Relaxed crystal structures

NdCrGe3 (P63/mmc), relaxed in PBE:
{"group": "P6_3/mmc", "cell": {"a": 6.163, "c": 5.74}, "sites": [["Nd", "2c", "1/3", "2/3", 0.25], ["Cr", "2a", 0, 0, 0], ["Ge", "6h", 0.8078, 0.6156, 0.25]]}

NdRu2Ge2 (I4/mmm), relaxed in PBE:
{"group": "I4/mmm", "cell": {"a": 4.293, "c": 10.089}, "sites": [["Nd", "2a", 0, 0, 0], ["Ru", "4d", 0, 0.5, 0.25], ["Ge", "4e", 0, 0, 0.3671]]}

NdRh2Ge2 (I4/mmm), relaxed in PBE:
{"group": "I4/mmm", "cell": {"a": 4.176, "c": 10.553}, "sites": [["Nd", "2a", 0, 0, 0], ["Rh", "4d", 0, 0.5, 0.25], ["Ge", "4e", 0, 0, 0.3756]]}

NdPtGe (Pnma), relaxed in PBE:
{"group": "Pnma", "cell": {"a": 7.326, "b": 4.467, "c": 7.727}, "sites": [["Nd", "4c", -0.0042, 0.25, 0.7031], ["Pt", "4c", 0.2026, 0.25, 0.0846], ["Ge", "4c", 0.3126, 0.25, 0.4131]]}

NdPtGe (Imm2), relaxed in PBE:
{"group": "Imm2", "cell": {"a": 4.484, "b": 7.385, "c": 7.663}, "sites": [["Nd", "2a", 0, 0, 0.545], ["Nd", "2b", 0, 0.5, 0.4695], ["Pt", "4d", 0, 0.2122, 0.1778], ["Ge", "4d", 0, 0.3027, 0.845]]}

NdIrGe (Pnma), relaxed in PBE:
{"group": "Pnma", "cell": {"a": 7.189, "b": 4.461, "c": 7.578}, "sites": [["Nd", "4c", -0.0084, 0.25, 0.6887], ["Ir", "4c", 0.1594, 0.25, 0.0738], ["Ge", "4c", 0.3026, 0.25, 0.397]]}

Nd2MgGe2 (P4/mbm), relaxed in PBE:
{"group": "P4/mbm", "cell": {"a": 7.487, "c": 4.396}, "sites": [["Nd", "4h", 0.1787, 0.6787, 0.5], ["Mg", "2a", 0, 0, 0], ["Ge", "4g", 0.379, 0.879, 0]]}

NdPtGe (I41md), relaxed in PBE:
{"group": "I4_1md", "cell": {"a": 4.244, "c": 15.009}, "sites": [["Nd", "4a", 0, 0, 0], ["Pt", "4a", 0, 0, 0.5855], ["Ge", "4a", 0, 0, 0.4197]]}
